Relaxed structures from a DFT study of SiH3(NiPr2) adsorbed on hydroxylated bixbyite Y2O3(111), with 3.1 bridging OH per nm²

They can include metastable forms and reference structures, such as a clean host or a free molecule. Learned potentials proposed many of the starting structures, and made any amorphous part.

A slab (C6H29NO78SiY48), relaxed in r2SCAN+rVV10 with the first 49 atoms held:
163
Lattice="14.9658 0 0 -7.4829 12.9608 0 0 0 32" pbc="T T F"
H -1.825 3.313 5.002
H 5.525 9.718 5.001
H -3.696 12.884 5
H 0.259 6.599 5.153
H -1.896 9.438 5.152
H 1.629 9.884 5.155
O -1.912 3.443 5.949
O 5.454 9.578 5.948
O -3.539 12.895 5.947
O 0.044 6.606 6.089
O -1.782 9.615 6.089
O 1.737 9.692 6.09
O 3.625 6.319 6.573
O -3.821 6.657 6.573
O 0.195 12.936 6.573
O 10.947 0.073 6.771
O 9.253 3.142 6.771
O 2.075 3.438 6.77
O 5.58 3.372 6.772
O 7.615 6.438 6.772
O 9.425 9.44 6.77
Y -1.958 5.545 7.085
Y 3.656 8.487 7.086
Y -1.699 11.879 7.085
Y 3.739 2.058 7.239
Y 7.326 2.067 7.162
Y 11.31 2.204 7.24
Y 9.509 5.306 7.162
Y 5.612 5.577 7.162
Y 7.397 8.688 7.24
Y 1.765 5.472 7.426
Y -0.001 8.637 7.362
Y -3.624 8.691 7.426
Y 1.857 11.748 7.427
Y 0.221 2.395 7.503
Y -5.519 11.567 7.505
Y 5.295 11.95 7.504
O 1.839 0.818 7.775
O 13.335 1.179 7.775
O 7.274 10.954 7.776
O 5.481 0.798 8.087
O 11.531 4.343 8.086
O -0.264 4.528 8.118
O 5.435 7.81 8.087
O 3.69 10.464 8.118
O -3.429 10.92 8.118
O -1.657 7.545 8.301
O 1.773 7.75 8.301
O -0.12 10.617 8.302
O 7.568 2.317 9.305
O 5.701 5.245 9.308
O 9.172 5.4 9.308
O 11.022 1.928 9.473
O 3.642 2.442 9.472
O 7.777 8.583 9.479
O 2.047 5.159 9.64
O -4.036 8.605 9.645
O 1.992 12.147 9.645
O 0.231 2.148 9.731
O -5.736 11.682 9.733
O 5.499 12.079 9.734
Y 2.103 0.946 10.108
Y 13.092 1.347 10.107
Y 7.254 10.666 10.1
Y 5.618 1.338 10.188
Y 10.989 4.191 10.187
Y 5.83 7.424 10.199
Y 0.005 4.325 10.321
Y -3.74 10.788 10.323
Y 3.728 10.8 10.332
Y 7.481 4.319 10.359
Y 9.127 1.218 10.482
Y 3.973 4.435 10.475
Y 1.882 7.298 10.541
Y 9.346 7.297 10.49
Y -2.096 7.68 10.544
Y 0.218 10.94 10.53
O -0.209 6.491 10.925
O 1.963 9.526 10.918
O -1.752 9.904 10.916
O 4.026 0.018 11.006
O 12.928 3.475 10.996
O 5.495 9.472 11.022
O 7.185 0.058 11.185
O 11.318 6.19 11.19
O 3.938 6.688 11.198
O 5.785 3.225 11.389
O 9.27 3.394 11.389
O 7.384 6.333 11.392
O 13.181 0.871 12.331
O 1.653 1.108 12.34
O 7.617 10.993 12.348
O 0.269 4.105 12.513
O -4.05 10.653 12.529
O 9.534 0.83 12.57
O 3.424 4.242 12.573
O 9.48 7.838 12.588
O 3.764 11.093 12.566
O 1.669 7.482 12.877
O -1.831 7.801 12.862
O 0.197 10.64 12.856
Y -1.765 3.158 13.203
Y -0.191 6.223 13.172
Y 2.119 9.681 13.167
Y -1.981 10.008 13.155
Y 5.704 9.963 13.201
Y -3.864 12.897 13.218
Y 0.005 0.025 13.286
Y 3.593 6.293 13.435
Y -3.739 6.575 13.425
Y 0.089 12.914 13.434
Y 9.351 3.058 13.541
Y 5.454 3.3 13.544
Y 7.621 6.572 13.54
Y 11.311 0.158 13.575
Y 1.929 3.049 13.575
Y 9.192 9.721 13.581
O 7.348 2.186 13.92
O -2.065 5.195 13.862
O 9.376 5.27 13.918
O 5.69 5.468 13.922
O 4.148 8.482 13.878
O -1.945 12.143 13.865
O 3.805 1.956 14.103
O 11.348 2.323 14.078
O 7.273 8.683 14.059
O -5.691 11.983 14.55
O 5.788 12.023 14.531
O -0.055 2.036 14.55
O 1.74 5.155 14.632
O -3.905 8.725 14.7
O 1.996 12.065 14.684
H 5.694 11.659 15.417
H -0.294 2.028 15.481
H 1.814 5.449 15.544
H -5.605 12.164 15.49
H 3.286 7.148 15.552
Si 3.929 8.595 15.566
H -3.748 8.738 15.648
H 4.605 10.002 15.551
H 1.975 11.735 15.586
H 2.501 9.231 15.652
H 6.703 10.174 16.409
H 4.452 6.133 16.663
H 6.886 6.363 16.695
N 4.835 8.127 16.986
H 7.509 8.776 17.078
C 6.846 9.604 17.328
C 4.897 6.737 17.457
H 4.339 10.884 17.497
C 6.329 6.23 17.625
H 6.325 5.164 17.867
C 5.515 9.086 17.878
H 7.34 10.243 18.067
C 4.606 10.231 18.33
H 6.866 6.747 18.425
H 3.029 6.801 18.544
C 4.066 6.506 18.72
H 5.762 8.533 18.789
H 3.682 9.834 18.754
H 4.083 5.452 19.011
H 5.104 10.835 19.093
H 4.442 7.085 19.567

A slab (C6H29NO78SiY48), relaxed in r2SCAN+rVV10 with the first 49 atoms held:
163
Lattice="14.9658 0 0 -7.4829 12.9608 0 0 0 32" pbc="T T F"
H -1.825 3.313 5.002
H 5.525 9.718 5.001
H -3.696 12.884 5
H 0.259 6.599 5.153
H -1.896 9.438 5.152
H 1.629 9.884 5.155
O -1.912 3.443 5.949
O 5.454 9.578 5.948
O -3.539 12.895 5.947
O 0.044 6.606 6.089
O -1.782 9.615 6.089
O 1.737 9.692 6.09
O 3.625 6.319 6.573
O -3.821 6.657 6.573
O 0.195 12.936 6.573
O 10.947 0.073 6.771
O 9.253 3.142 6.771
O 2.075 3.438 6.77
O 5.58 3.372 6.772
O 7.615 6.438 6.772
O 9.425 9.44 6.77
Y -1.958 5.545 7.085
Y 3.656 8.487 7.086
Y -1.699 11.879 7.085
Y 3.739 2.058 7.239
Y 7.326 2.067 7.162
Y 11.31 2.204 7.24
Y 9.509 5.306 7.162
Y 5.612 5.577 7.162
Y 7.397 8.688 7.24
Y 1.765 5.472 7.426
Y -0.001 8.637 7.362
Y -3.624 8.691 7.426
Y 1.857 11.748 7.427
Y 0.221 2.395 7.503
Y -5.519 11.567 7.505
Y 5.295 11.95 7.504
O 1.839 0.818 7.775
O 13.335 1.179 7.775
O 7.274 10.954 7.776
O 5.481 0.798 8.087
O 11.531 4.343 8.086
O -0.264 4.528 8.118
O 5.435 7.81 8.087
O 3.69 10.464 8.118
O -3.429 10.92 8.118
O -1.657 7.545 8.301
O 1.773 7.75 8.301
O -0.12 10.617 8.302
O 7.568 2.317 9.305
O 5.701 5.245 9.308
O 9.171 5.399 9.308
O 11.022 1.928 9.473
O 3.642 2.442 9.472
O 7.777 8.583 9.48
O 2.047 5.159 9.64
O -4.036 8.605 9.645
O 1.992 12.147 9.645
O 0.231 2.148 9.731
O -5.736 11.682 9.733
O 5.499 12.079 9.734
Y 2.104 0.946 10.108
Y 13.092 1.347 10.107
Y 7.254 10.666 10.1
Y 5.618 1.338 10.188
Y 10.989 4.191 10.187
Y 5.829 7.424 10.199
Y 0.005 4.325 10.321
Y -3.74 10.788 10.323
Y 3.728 10.8 10.332
Y 7.481 4.319 10.359
Y 9.127 1.218 10.482
Y 3.973 4.435 10.475
Y 1.882 7.298 10.541
Y 9.345 7.297 10.49
Y -2.096 7.68 10.544
Y 0.218 10.94 10.53
O -0.209 6.49 10.924
O 1.962 9.525 10.918
O -1.752 9.904 10.916
O 4.026 0.018 11.006
O 12.928 3.475 10.996
O 5.494 9.472 11.022
O 7.185 0.058 11.185
O 11.318 6.19 11.19
O 3.938 6.688 11.198
O 5.785 3.225 11.39
O 9.27 3.395 11.389
O 7.383 6.333 11.392
O 13.181 0.87 12.331
O 1.653 1.108 12.34
O 7.616 10.993 12.348
O 0.269 4.105 12.513
O -4.05 10.653 12.529
O 9.534 0.83 12.57
O 3.424 4.243 12.573
O 9.48 7.838 12.588
O 3.764 11.093 12.566
O 1.668 7.482 12.876
O -1.831 7.801 12.862
O 0.197 10.64 12.856
Y -1.765 3.158 13.203
Y -0.192 6.223 13.172
Y 2.119 9.681 13.166
Y -1.981 10.008 13.155
Y 5.703 9.962 13.201
Y -3.864 12.897 13.217
Y 0.005 0.025 13.286
Y 3.593 6.293 13.436
Y -3.739 6.575 13.425
Y 0.089 12.915 13.434
Y 9.351 3.058 13.541
Y 5.454 3.3 13.544
Y 7.621 6.572 13.54
Y 11.31 0.158 13.576
Y 1.928 3.049 13.575
Y 9.192 9.721 13.581
O 7.348 2.187 13.92
O -2.065 5.194 13.862
O 9.376 5.27 13.918
O 5.69 5.468 13.923
O 4.148 8.482 13.879
O -1.945 12.143 13.865
O 3.805 1.956 14.103
O 11.348 2.323 14.078
O 7.273 8.683 14.059
O -5.691 11.983 14.55
O 5.788 12.022 14.532
O -0.055 2.036 14.55
O 1.739 5.154 14.633
O -3.905 8.725 14.7
O 1.996 12.068 14.684
H 5.699 11.658 15.419
H -0.294 2.029 15.481
H 1.811 5.448 15.545
H 3.276 7.153 15.55
H -5.604 12.165 15.489
Si 3.924 8.596 15.566
H -3.748 8.737 15.648
H 2.498 9.24 15.646
H 4.61 9.998 15.551
H 1.974 11.735 15.586
H 6.714 10.137 16.399
H 4.385 6.139 16.704
H 6.822 6.306 16.741
N 4.815 8.128 16.997
H 7.498 8.735 17.087
C 6.847 9.577 17.326
C 4.842 6.745 17.49
H 4.362 10.9 17.483
C 6.26 6.207 17.672
H 6.23 5.148 17.938
C 5.508 9.086 17.88
H 7.35 10.217 18.058
C 4.617 10.249 18.321
H 6.808 6.728 18.462
H 2.971 6.872 18.566
H 3.686 9.871 18.747
C 3.999 6.555 18.752
H 5.746 8.538 18.796
H 3.99 5.506 19.061
H 5.124 10.851 19.08
H 4.384 7.139 19.592

A slab (C6H29NO78SiY48), relaxed in r2SCAN+rVV10 with the first 49 atoms held:
163
Lattice="14.9658 0 0 -7.4829 12.9608 0 0 0 32" pbc="T T F"
H -1.825 3.313 5.002
H 5.525 9.718 5.001
H -3.696 12.884 5
H 0.259 6.599 5.153
H -1.896 9.438 5.152
H 1.629 9.884 5.155
O -1.912 3.443 5.949
O 5.454 9.578 5.948
O -3.539 12.895 5.947
O 0.044 6.606 6.089
O -1.782 9.615 6.089
O 1.737 9.692 6.09
O 3.625 6.319 6.573
O -3.821 6.657 6.573
O 0.195 12.936 6.573
O 10.947 0.073 6.771
O 9.253 3.142 6.771
O 2.075 3.438 6.77
O 5.58 3.372 6.772
O 7.615 6.438 6.772
O 9.425 9.44 6.77
Y -1.958 5.545 7.085
Y 3.656 8.487 7.086
Y -1.699 11.879 7.085
Y 3.739 2.058 7.239
Y 7.326 2.067 7.162
Y 11.31 2.204 7.24
Y 9.509 5.306 7.162
Y 5.612 5.577 7.162
Y 7.397 8.688 7.24
Y 1.765 5.472 7.426
Y -0.001 8.637 7.362
Y -3.624 8.691 7.426
Y 1.857 11.748 7.427
Y 0.221 2.395 7.503
Y -5.519 11.567 7.505
Y 5.295 11.95 7.504
O 1.839 0.818 7.775
O 13.335 1.179 7.775
O 7.274 10.954 7.776
O 5.481 0.798 8.087
O 11.531 4.343 8.086
O -0.264 4.528 8.118
O 5.435 7.81 8.087
O 3.69 10.464 8.118
O -3.429 10.92 8.118
O -1.657 7.545 8.301
O 1.773 7.75 8.301
O -0.12 10.617 8.302
O 7.569 2.319 9.305
O 5.704 5.245 9.309
O 9.173 5.401 9.309
O 11.024 1.929 9.474
O 3.64 2.442 9.472
O 7.778 8.583 9.479
O 2.049 5.158 9.641
O -4.035 8.606 9.646
O 1.992 12.148 9.643
O 0.23 2.148 9.732
O -5.737 11.682 9.734
O 5.499 12.077 9.735
Y 2.102 0.946 10.108
Y 13.091 1.345 10.111
Y 7.254 10.666 10.096
Y 5.618 1.336 10.187
Y 10.992 4.191 10.187
Y 5.834 7.418 10.196
Y 0.006 4.325 10.323
Y -3.74 10.789 10.323
Y 3.722 10.802 10.33
Y 7.483 4.318 10.362
Y 9.129 1.218 10.482
Y 3.974 4.435 10.476
Y 1.887 7.297 10.544
Y 9.347 7.297 10.492
Y -2.094 7.682 10.544
Y 0.217 10.941 10.532
O -0.209 6.49 10.924
O 1.959 9.526 10.92
O -1.753 9.906 10.918
O 4.024 0.019 11.006
O 12.929 3.473 11
O 5.492 9.466 11.02
O 7.186 0.06 11.181
O 11.319 6.192 11.191
O 3.949 6.687 11.204
O 5.783 3.223 11.384
O 9.273 3.396 11.39
O 7.39 6.336 11.394
O 13.18 0.863 12.339
O 1.647 1.106 12.342
O 7.61 10.986 12.346
O 0.271 4.109 12.519
O -4.053 10.653 12.529
O 9.54 0.834 12.567
O 3.421 4.244 12.574
O 9.475 7.839 12.594
O 3.761 11.097 12.558
O 1.684 7.47 12.856
O -1.827 7.803 12.862
O 0.196 10.644 12.86
Y -1.765 3.156 13.207
Y -0.185 6.23 13.171
Y 2.112 9.68 13.173
Y 5.691 9.947 13.183
Y -1.981 10.01 13.158
Y -3.869 12.896 13.216
Y 0.001 0.018 13.286
Y 3.609 6.294 13.44
Y -3.734 6.576 13.426
Y 0.083 12.923 13.437
Y 9.357 3.055 13.542
Y 5.454 3.294 13.536
Y 7.631 6.573 13.545
Y 11.298 0.146 13.592
Y 1.929 3.051 13.577
Y 9.19 9.724 13.582
O 7.349 2.194 13.913
O -2.061 5.196 13.863
O 9.382 5.27 13.918
O 5.701 5.459 13.884
O 4.137 8.489 13.932
O -1.95 12.146 13.864
O 3.802 1.955 14.1
O 11.352 2.317 14.086
O 7.269 8.692 14.083
O 5.793 11.96 14.538
O -0.056 2.03 14.556
O 1.772 5.171 14.642
O -5.695 11.981 14.553
O -3.902 8.728 14.698
O 1.949 12.15 14.7
H 3.81 10.218 15.405
H -0.291 2.032 15.488
H 2.125 8.81 15.498
H 5.791 11.669 15.455
H -5.6 12.166 15.491
H 1.815 5.441 15.564
H -3.74 8.74 15.645
Si 3.696 8.659 15.57
H 1.976 11.753 15.575
H 3.529 7.101 15.683
H 5.629 6.217 16.173
H 6.967 9.956 16.553
H 6.907 7.33 16.672
C 6.09 6.7 17.036
H 4.646 10.774 16.967
N 4.617 8.729 17.053
H 3.393 6.205 17.599
C 5.076 10.003 17.615
C 6.6 10.156 17.565
H 6.51 5.921 17.68
C 5.087 7.552 17.814
H 6.896 11.164 17.869
H 7.099 9.455 18.24
C 3.948 6.71 18.39
H 5.628 7.949 18.678
H 3.253 7.341 18.946
H 3.439 10.212 19.015
C 4.529 10.27 19.017
H 4.344 5.949 19.067
H 4.821 11.267 19.358
H 4.905 9.552 19.75

A slab (C6H29NO78SiY48), relaxed in r2SCAN+rVV10 with the first 49 atoms held:
163
Lattice="14.9658 0 0 -7.4829 12.9608 0 0 0 32" pbc="T T F"
H -1.825 3.313 5.002
H 5.525 9.718 5.001
H -3.696 12.884 5
H 0.259 6.599 5.153
H -1.896 9.438 5.152
H 1.629 9.884 5.155
O -1.912 3.443 5.949
O 5.454 9.578 5.948
O -3.539 12.895 5.947
O 0.044 6.606 6.089
O -1.782 9.615 6.089
O 1.737 9.692 6.09
O 3.625 6.319 6.573
O -3.821 6.657 6.573
O 0.195 12.936 6.573
O 10.947 0.073 6.771
O 9.253 3.142 6.771
O 2.075 3.438 6.77
O 5.58 3.372 6.772
O 7.615 6.438 6.772
O 9.425 9.44 6.77
Y -1.958 5.545 7.085
Y 3.656 8.487 7.086
Y -1.699 11.879 7.085
Y 3.739 2.058 7.239
Y 7.326 2.067 7.162
Y 11.31 2.204 7.24
Y 9.509 5.306 7.162
Y 5.612 5.577 7.162
Y 7.397 8.688 7.24
Y 1.765 5.472 7.426
Y -0.001 8.637 7.362
Y -3.624 8.691 7.426
Y 1.857 11.748 7.427
Y 0.221 2.395 7.503
Y -5.519 11.567 7.505
Y 5.295 11.95 7.504
O 1.839 0.818 7.775
O 13.335 1.179 7.775
O 7.274 10.954 7.776
O 5.481 0.798 8.087
O 11.531 4.343 8.086
O -0.264 4.528 8.118
O 5.435 7.81 8.087
O 3.69 10.464 8.118
O -3.429 10.92 8.118
O -1.657 7.545 8.301
O 1.773 7.75 8.301
O -0.12 10.617 8.302
O 7.569 2.317 9.306
O 5.702 5.245 9.31
O 9.172 5.399 9.309
O 11.023 1.927 9.474
O 3.641 2.445 9.474
O 7.779 8.581 9.479
O 2.05 5.162 9.643
O -4.036 8.604 9.645
O 1.991 12.148 9.643
O 0.23 2.148 9.731
O -5.737 11.683 9.732
O 5.499 12.076 9.734
Y 2.103 0.947 10.108
Y 13.092 1.345 10.108
Y 7.256 10.666 10.094
Y 5.617 1.34 10.188
Y 10.991 4.189 10.187
Y 5.837 7.418 10.195
Y 0.005 4.326 10.322
Y -3.74 10.788 10.322
Y 3.722 10.799 10.328
Y 7.483 4.317 10.363
Y 9.128 1.216 10.485
Y 3.973 4.439 10.481
Y 1.884 7.303 10.546
Y 9.348 7.295 10.493
Y -2.093 7.679 10.545
Y 0.214 10.94 10.53
O -0.206 6.491 10.927
O 1.956 9.53 10.92
O -1.756 9.903 10.915
O 4.025 0.019 11.005
O 12.928 3.472 10.998
O 5.495 9.465 11.016
O 7.184 0.062 11.186
O 11.319 6.19 11.19
O 3.947 6.699 11.206
O 5.783 3.227 11.391
O 9.272 3.391 11.391
O 7.388 6.332 11.397
O 13.181 0.862 12.334
O 1.65 1.106 12.341
O 7.619 10.985 12.341
O 0.269 4.101 12.511
O -4.052 10.655 12.528
O 9.536 0.824 12.575
O 3.426 4.257 12.583
O 9.48 7.835 12.594
O 3.766 11.091 12.553
O 0.185 10.645 12.849
O 1.68 7.486 12.869
O -1.828 7.8 12.864
Y -1.764 3.153 13.205
Y -0.182 6.222 13.177
Y 2.108 9.696 13.181
Y 5.701 9.948 13.177
Y -1.984 10.007 13.157
Y -3.866 12.899 13.216
Y 0.004 0.016 13.284
Y 3.597 6.312 13.442
Y -3.731 6.573 13.426
Y 0.083 12.913 13.434
Y 9.357 3.051 13.543
Y 5.455 3.304 13.543
Y 7.634 6.567 13.55
Y 11.311 0.141 13.581
Y 1.928 3.054 13.575
Y 9.194 9.722 13.579
O 7.35 2.188 13.921
O -2.06 5.191 13.86
O 9.386 5.263 13.917
O 5.697 5.474 13.914
O -1.95 12.144 13.867
O 4.123 8.541 13.967
O 3.806 1.96 14.098
O 11.352 2.309 14.084
O 7.272 8.689 14.074
O 5.786 11.959 14.511
O -0.055 2.026 14.552
O 1.719 5.163 14.622
O -5.693 11.981 14.55
O -3.9 8.729 14.697
O 1.986 12.029 14.665
H 5.753 11.613 15.41
H -0.288 2.033 15.484
H 1.819 5.477 15.526
H -5.602 12.168 15.489
H 3.298 7.08 15.574
Si 3.763 8.604 15.627
H -3.739 8.742 15.645
H 2.231 8.991 15.615
H 1.994 11.697 15.567
H 4.128 10.115 15.738
H 7.185 7.371 16.246
H 4.954 6.254 16.282
H 6.854 9.803 16.65
H 7.176 5.737 16.975
N 4.793 8.185 16.973
C 5.304 6.821 17.147
C 6.833 6.769 17.09
H 5.727 11.092 17.151
C 6.26 10.195 17.479
H 7.3 7.17 17.994
C 5.263 9.139 17.987
H 3.506 10.398 18.03
H 6.933 10.507 18.283
H 3.667 6.103 18.363
C 4.758 6.13 18.396
H 5.13 5.104 18.463
H 5.805 8.545 18.728
C 4.105 9.805 18.726
H 3.456 9.054 19.179
H 5.057 6.647 19.312
H 4.471 10.471 19.512

A slab (C6H29NO78SiY48), relaxed in r2SCAN+rVV10 with the first 49 atoms held:
163
Lattice="14.9658 0 0 -7.4829 12.9608 0 0 0 32" pbc="T T F"
H -1.825 3.313 5.002
H 5.525 9.718 5.001
H -3.696 12.884 5
H 0.259 6.599 5.153
H -1.896 9.438 5.152
H 1.629 9.884 5.155
O -1.912 3.443 5.949
O 5.454 9.578 5.948
O -3.539 12.895 5.947
O 0.044 6.606 6.089
O -1.782 9.615 6.089
O 1.737 9.692 6.09
O 3.625 6.319 6.573
O -3.821 6.657 6.573
O 0.195 12.936 6.573
O 10.947 0.073 6.771
O 9.253 3.142 6.771
O 2.075 3.438 6.77
O 5.58 3.372 6.772
O 7.615 6.438 6.772
O 9.425 9.44 6.77
Y -1.958 5.545 7.085
Y 3.656 8.487 7.086
Y -1.699 11.879 7.085
Y 3.739 2.058 7.239
Y 7.326 2.067 7.162
Y 11.31 2.204 7.24
Y 9.509 5.306 7.162
Y 5.612 5.577 7.162
Y 7.397 8.688 7.24
Y 1.765 5.472 7.426
Y -0.001 8.637 7.362
Y -3.624 8.691 7.426
Y 1.857 11.748 7.427
Y 0.221 2.395 7.503
Y -5.519 11.567 7.505
Y 5.295 11.95 7.504
O 1.839 0.818 7.775
O 13.335 1.179 7.775
O 7.274 10.954 7.776
O 5.481 0.798 8.087
O 11.531 4.343 8.086
O -0.264 4.528 8.118
O 5.435 7.81 8.087
O 3.69 10.464 8.118
O -3.429 10.92 8.118
O -1.657 7.545 8.301
O 1.773 7.75 8.301
O -0.12 10.617 8.302
O 7.564 2.322 9.302
O 5.691 5.25 9.313
O 9.177 5.399 9.303
O 11.025 1.929 9.472
O 3.638 2.449 9.48
O 7.775 8.588 9.48
O 2.053 5.159 9.643
O -4.029 8.609 9.642
O 1.994 12.149 9.643
O 0.23 2.147 9.73
O -5.741 11.68 9.738
O 5.498 12.074 9.737
Y 2.101 0.945 10.108
Y 13.092 1.344 10.109
Y 7.25 10.664 10.11
Y 5.613 1.342 10.188
Y 10.992 4.191 10.187
Y 5.83 7.422 10.2
Y 0.003 4.322 10.319
Y -3.74 10.79 10.324
Y 3.725 10.802 10.333
Y 7.481 4.32 10.351
Y 9.126 1.222 10.474
Y 3.974 4.448 10.502
Y 1.889 7.284 10.538
Y 9.354 7.299 10.475
Y -2.089 7.685 10.541
Y 0.214 10.95 10.526
O -0.208 6.487 10.921
O 1.951 9.515 10.88
O -1.751 9.91 10.919
O 4.023 0.018 11.004
O 12.93 3.471 10.996
O 5.486 9.461 11.042
O 7.184 0.068 11.179
O 11.329 6.193 11.183
O 3.948 6.71 11.238
O 5.78 3.229 11.386
O 9.267 3.401 11.384
O 7.406 6.339 11.363
O 13.187 0.864 12.336
O 1.642 1.093 12.341
O 7.601 10.971 12.366
O 0.271 4.1 12.508
O -4.051 10.651 12.531
O 9.538 0.842 12.555
O 3.428 4.281 12.605
O 9.491 7.838 12.577
O 3.749 11.085 12.574
O 1.673 7.457 12.871
O -1.818 7.804 12.862
O 0.202 10.659 12.859
Y 2.108 9.647 13.12
Y -1.759 3.15 13.202
Y -0.192 6.215 13.164
Y 5.681 9.91 13.227
Y -1.974 10.015 13.158
Y -3.866 12.896 13.215
Y -0.005 0.006 13.294
Y -3.722 6.576 13.42
Y 0.09 12.934 13.441
Y 9.36 3.054 13.536
Y 5.456 3.315 13.535
Y 3.603 6.341 13.51
Y 7.664 6.561 13.503
Y 11.297 0.159 13.583
Y 1.934 3.048 13.562
Y 9.191 9.716 13.578
O 5.726 5.487 13.836
O 7.348 2.208 13.911
O -2.055 5.191 13.862
O 9.407 5.265 13.913
O -1.947 12.148 13.864
O 3.808 1.958 14.087
O 11.357 2.325 14.071
O 4.023 8.569 14.061
O 7.277 8.652 14.063
O 5.758 11.962 14.539
O -0.05 2.028 14.555
O 1.771 5.145 14.635
O -5.693 11.975 14.555
O -3.903 8.72 14.697
O 1.972 12.258 14.748
H 2.328 9.5 15.346
H 5.748 11.628 15.442
H -0.288 2.033 15.486
H -5.586 12.164 15.491
H 1.753 5.34 15.575
H -3.741 8.73 15.643
H 1.945 11.831 15.608
H 5.576 6.82 15.683
H 1.1 7.371 15.789
Si 3.733 8.962 15.766
H 5.085 9.691 15.772
H 4.348 4.67 16.172
N 3.674 7.248 16.323
C 5.024 6.693 16.62
H 5.986 4.778 16.828
C 4.979 5.193 16.898
C 1.26 7.46 16.866
H 1.208 8.518 17.128
H 3.413 9.619 17.131
H 2.522 5.771 17.222
C 2.61 6.867 17.28
H 0.453 6.94 17.387
H 5.843 8.492 17.539
H 6.892 7.079 17.617
C 5.853 7.413 17.694
H 4.596 4.968 17.896
H 5.515 7.208 18.709
C 2.85 7.193 18.76
H 3.107 8.245 18.883
H 3.643 6.584 19.19
H 1.939 6.989 19.327
